Relaxed structures: amorphous Si50K29P21 oxide

A learned potential made each cell by melting and quenching, and DFT then relaxed it at 0 K.

A cell of the glass, with its volume free (K10O61P8Si18), relaxed in r2SCAN+rVV10:
97
Lattice="11.4896 0 0 0 11.4896 0 0 0 11.4896" pbc="T T T"
O 5.844 1.904 0.338
O 6.905 6.018 0.254
K 10.115 1.993 0.417
O 0.96 0.633 0.613
O 2.421 5.215 0.551
O 2.114 7.874 0.699
O 2.609 2.494 0.825
O 8.567 4.232 0.858
Si 3.316 3.928 0.961
O 8.909 10.882 0.952
O 4.498 6.776 1.078
K 9.109 7.975 1.065
Si 2.886 6.622 1.276
K 6.58 0.151 2.103
K 11.33 10.346 2.147
O 3.806 4.167 2.497
O 2.626 6.359 2.873
O 10.332 2.219 2.972
K 10.47 4.755 3.05
O 10.461 7.362 3.213
O 1.547 4.163 3.611
P 2.83 4.911 3.589
O 6.761 9.923 3.889
O 7.551 3.446 4.203
O 8.053 7.769 4.217
Si 9.99 1.548 4.317
Si 9.69 7.99 4.411
O 8.376 1.071 4.494
O 5.863 1.473 4.523
O 10.993 0.274 4.586
O 5.58 7.751 4.584
P 6.779 8.641 4.612
O 9.898 9.615 4.599
P 7.28 2.146 4.836
O 3.571 5.132 4.85
O 0.88 9.776 5.139
K 2.88 7.978 5.162
K 6.107 5.311 5.293
K 1.882 1.997 5.378
P 11.039 10.389 5.406
O 10.152 2.42 5.714
O 3.958 0.326 5.822
O 10.026 7.398 5.914
O 10.893 4.903 6.107
Si 5.37 1.339 6.169
O 7.114 8.926 6.193
O 7.016 2.125 6.374
O 4.536 2.615 6.784
Si 10.529 3.475 6.831
Si 10.861 6.379 6.793
O 10.589 10.633 6.804
O 4.575 9.327 6.919
O 0.868 6.922 7.123
Si 4.272 10.906 7.136
Si 6 8.628 7.328
O 5.709 0.212 7.38
O 5.747 7.022 7.499
K 8.39 0.256 7.657
O 0.335 2.964 7.665
O 9.318 3.809 7.898
O 3.227 7 8.122
Si 4.155 3.217 8.225
O 4.656 4.752 8.173
O 10.164 6.24 8.275
O 3.195 11.063 8.328
Si 4.646 6.322 8.46
Si 1.698 6.617 8.507
O 2.641 2.941 8.573
O 6.522 9.206 8.725
O 1.626 5.08 8.911
K 10.403 9.139 8.877
Si 1.078 3.523 9.055
Si 9.826 4.853 9.068
O 5.101 2.511 9.426
O 1.174 7.541 9.697
O 11.049 4.148 9.809
Si 3.324 10.77 9.931
O 5.012 6.582 10
O 9.407 0.129 10.051
O 8.629 5.359 10.082
Si 6.396 9.7 10.29
O 4.779 10.227 10.256
O 1.108 2.422 10.362
O 2.166 9.795 10.427
O 6.825 3.842 10.48
O 8.296 9.341 10.457
O 3.032 0.76 10.635
P 5.566 2.925 10.837
O 6.99 11.18 10.79
Si 1.231 8.573 10.978
P 8.564 10.801 10.979
P 1.863 1.499 11.345
P 7.78 4.826 11.272
O 4.545 3.994 11.361
Si 5.6 7.009 11.424
O 6.152 8.501 11.424
O 11.279 8.951 11.424

A cell of the glass, with its volume free (K11O61P7Si19), relaxed in r2SCAN+rVV10:
98
Lattice="11.438 0 0 0 11.438 0 0 0 11.438" pbc="T T T"
O 7.593 6.364 0.108
O 5.59 10.776 0.228
O 7.631 3.68 0.361
O 1.657 9.336 0.416
Si 8.442 7.699 0.54
O 7.465 8.972 0.538
Si 7.239 5.071 1.02
P 4.174 5.359 0.957
O 3.192 4.312 1.215
O 10.336 5.491 1.323
O 5.634 5.025 1.367
K 2.128 1.974 1.695
O 3.788 6.692 1.729
O 9.021 7.481 2.061
K 3.382 10.268 2.111
O 8.068 5.204 2.41
K 11.167 9.531 2.418
P 9.499 5.987 2.458
O 5.639 8.13 2.693
P 4.49 7.307 3.05
O 4.416 1.175 3.083
K 0.984 4.909 3.067
O 11.429 2.569 3.328
O 0.959 0.225 3.432
O 3.35 8.064 3.74
O 9.902 0.589 3.821
O 10.024 5.883 3.825
O 4.728 5.995 3.845
P 11.293 1.166 3.885
K 8.954 3.319 4.29
O 1.018 8.455 4.44
P 4.511 0.713 4.487
K 7.772 10.416 4.517
O 5.853 3.888 4.838
O 4.5 10.691 4.772
O 2.091 6.174 4.926
O 7.117 6.274 4.851
P 2.193 7.666 4.95
Si 5.744 5.495 5.007
O 5.8 1.348 5.242
O 3.301 1.378 5.319
O 8.868 8.288 5.415
O 0.145 1.358 5.53
K 1.758 10.633 5.769
Si 8.132 7.031 5.927
Si 5.848 2.775 6.028
O 2.767 8.216 6.237
O 10.753 3.796 6.318
O 5.106 5.748 6.482
O 9.034 5.77 6.455
Si 0.298 2.558 6.588
O 1.865 3.063 6.68
K 11.022 8.169 6.75
Si 3.148 2.063 6.795
O 7.208 3.002 6.868
O 4.536 2.889 7.004
O 7.376 10.424 7.018
O 7.08 7.306 7.232
K 4.917 9.678 7.247
Si 10.124 4.968 7.335
K 2.39 5.69 7.48
Si 5.983 6.269 7.767
O 2.814 0.944 7.892
O 11.371 1.873 8.034
O 11.241 5.83 8.01
Si 7.607 3.702 8.301
O 9.165 4.089 8.372
Si 8.016 10.28 8.411
O 6.634 4.996 8.525
O 4.868 6.985 8.698
O 9.319 9.246 8.682
O 8.682 0.252 8.983
O 4.683 0.33 9.318
O 7.279 2.638 9.448
O 2.641 10.121 9.371
Si 2.919 0.302 9.475
P 0.401 1.982 9.525
O 6.898 9.762 9.549
O 0.315 8.846 9.591
O 1.265 0.745 9.796
O 1.009 3.277 9.875
O 2.644 7.641 9.983
Si 10.226 9.167 10.023
Si 4.203 7.277 10.136
O 10.524 1.703 10.327
Si 1.801 9.068 10.324
Si 9.386 0.528 10.395
K 0.145 5.686 10.539
Si 4.898 0.605 10.906
O 4.259 5.816 10.914
O 5.092 8.354 10.917
O 10.055 10.56 10.892
Si 7.234 2.333 11.019
O 9.695 7.95 10.98
Si 6.276 9.472 10.995
O 3.289 0.725 11.147
O 8.273 1.143 11.409
O 5.72 1.913 11.379

A cell of the glass, with its volume free (K10O61P8Si18), relaxed in r2SCAN+rVV10:
97
Lattice="11.3772 0 0 0 11.3772 0 0 0 11.3772" pbc="T T T"
O 1.306 1.04 0.174
P 8.955 1.975 0.513
O 4.399 9.15 0.516
O 5.394 4.545 0.551
O 8.713 3.488 0.684
Si 6.049 5.95 0.756
O 7.695 5.91 0.846
Si 11.132 6.63 0.771
O 1.22 5.949 0.936
O 7.859 1.131 1.018
O 10.331 1.7 1.184
K 8.606 9.725 1.238
O 3.388 11.363 1.188
O 2.113 9.206 1.293
Si 0.277 0.772 1.397
O 10.157 5.564 1.481
Si 8.701 4.89 1.551
P 3.527 9.834 1.563
O 11.245 10.593 1.573
O 11.146 8.003 1.667
O 1.796 3.611 2.041
Si 0.658 9.279 2.051
K 5.504 2.384 2.207
O 5.692 6.71 2.214
Si 1.814 5.208 2.261
O 3.281 5.823 2.379
O 0.98 1.185 2.76
O 4.045 9.709 2.93
O 8.387 4.493 3.097
Si 1.921 2.443 3.237
Si 4.622 6.074 3.228
O 3.375 2.056 3.592
O 1.017 5.552 3.641
O 1.085 9.419 3.601
O 5.177 4.711 3.886
O 9.184 9.364 3.86
O 8.933 6.747 4.244
O 0.979 3.03 4.46
Si 8.848 5.158 4.524
O 4.293 7.078 4.457
K 6.405 9.184 4.565
Si 0.506 4.52 4.792
Si 9.546 8.153 4.781
O 10.302 4.582 4.96
O 11.191 7.834 4.979
K 3.656 11.362 5.038
O 5.799 2.627 5.149
P 0.866 8.967 5.083
O 6.312 0.212 5.373
Si 5.042 4.015 5.353
O 2.199 8.286 5.448
O 3.396 4.018 5.684
K 9.407 0.014 5.758
O 7.922 4.834 5.764
Si 3.571 7.498 5.829
O 0.51 10.103 5.941
P 6.415 1.486 6.203
O 1.152 4.89 6.255
O 9.081 8.397 6.332
O 7.834 1.888 6.495
O 5.549 4.97 6.554
O 4.634 8.377 6.618
P 2.616 4.795 6.801
O 3.113 6.26 6.77
Si 7.069 5.192 7.149
O 7.28 6.828 7.341
O 5.449 1.591 7.367
O 3.335 10.439 7.478
Si 8.609 7.662 7.702
K 9.72 3.372 7.812
Si 4.494 9.481 7.86
O 6.043 10.052 7.968
K 3.045 1.495 8.11
O 2.715 4.155 8.113
O 10.213 0.696 8.34
O 7.452 4.397 8.422
O 9.733 6.694 8.358
O 0.776 7.322 8.614
O 8.325 8.876 8.733
K 0.916 9.918 8.654
Si 7.192 9.969 9.074
O 7.926 0.041 9.243
P 11.094 6.45 9.172
O 11.286 4.989 9.342
O 4.358 8.596 9.263
P 9.446 0.395 9.569
K 6.187 2.662 9.701
O 2.794 11.017 10.139
O 9.187 1.851 10.331
O 6.521 9.537 10.504
K 2.974 4.566 10.629
Si 5.216 8.548 10.615
O 9.992 10.833 10.58
O 10.71 7.054 10.655
O 3.591 1.929 10.984
O 5.659 7.061 10.992
P 2.818 0.677 11.183

A cell of the glass, with its volume free (K10O61P8Si18), relaxed in r2SCAN+rVV10:
97
Lattice="11.5466 0 0 0 11.5466 0 0 0 11.5466" pbc="T T T"
P 4.04 10.004 0.183
O 1.617 1.794 0.39
K 10.504 6.139 0.475
O 0.339 10.953 0.649
Si 0.225 0.985 0.679
Si 11.133 9.5 0.783
O 4.648 8.726 0.858
K 2.429 7.049 1.133
O 4.447 11.191 1.066
O 3.55 3.648 1.24
Si 6.757 5.768 1.283
O 9.619 9.902 1.292
O 10.354 3.796 1.512
O 6.162 4.285 1.462
Si 2.391 2.576 1.609
O 0.228 8.319 1.56
O 7.138 9.093 1.591
O 5.292 1.802 1.828
O 8.24 5.971 1.956
Si 5.742 8.407 2.04
Si 4.975 3.354 2.072
O 5.754 6.789 2.068
O 11.282 1.502 2.165
Si 8.538 9.383 2.342
P 11.23 3.067 2.416
O 1.199 3.486 2.351
Si 4.322 0.457 2.563
O 2.961 1.438 2.584
O 8.995 8.058 3.131
P 8.778 6.482 3.389
O 8.354 10.606 3.411
O 3.444 10.737 3.365
O 2.843 8.031 3.488
O 5.329 8.937 3.486
O 5.606 0.291 3.627
O 4.688 3.79 3.618
O 10.136 5.934 3.605
O 10.841 3.089 3.915
Si 3.732 9.241 3.924
K 0.293 7.979 4.275
O 9.857 0.71 4.432
O 7.717 6.307 4.414
P 8.851 11.119 4.792
O 0.901 1.137 4.869
Si 10.973 1.78 4.897
K 5.098 6.438 4.868
Si 6.066 0.744 5.082
O 3.378 2.112 5.23
Si 4.592 3.254 5.191
O 7.632 0.32 5.37
O 5.94 2.312 5.357
O 3.875 9.24 5.603
O 9.404 10.094 5.678
Si 2.172 1.312 5.883
O 4.414 4.386 6.243
K 9.501 5.205 6.231
O 5.262 11.427 6.185
O 10.686 2.438 6.325
O 2.607 11.397 6.422
Si 3.973 10.541 6.534
O 11.305 7.097 6.735
O 1.595 2.068 7.209
Si 0.157 2.734 7.548
K 7.387 9.701 7.555
O 8.385 3.487 7.772
O 0.353 4.303 7.82
P 11.541 7.613 8.101
O 4.219 10.11 8.107
O 1.196 8.445 8.381
O 10.183 8.469 8.472
K 3.789 7.275 8.707
O 11.076 2.018 8.844
K 4.106 3.332 8.759
O 6.107 0.119 8.885
O 6.563 7.469 8.893
P 7.945 3.877 9.126
O 11.413 6.452 9.194
P 4.754 11.184 9.211
Si 0.74 5.034 9.262
O 8.337 5.415 9.349
K 1.282 10.894 9.27
O 3.652 0.59 9.504
O 6.581 3.591 9.645
O 2.248 5.24 9.596
O 8.794 10.147 9.726
Si 7.506 6.738 9.893
P 9.591 8.925 9.861
Si 10.52 2.771 10.181
O 8.948 3.149 10.194
O 11.434 4.109 10.369
O 8.823 7.689 10.433
O 4.957 10.15 10.455
O 10.871 9.06 10.736
K 7.122 1.23 11.102
O 10.648 1.548 11.232
O 6.85 6.242 11.311
O 2.64 9.75 11.378
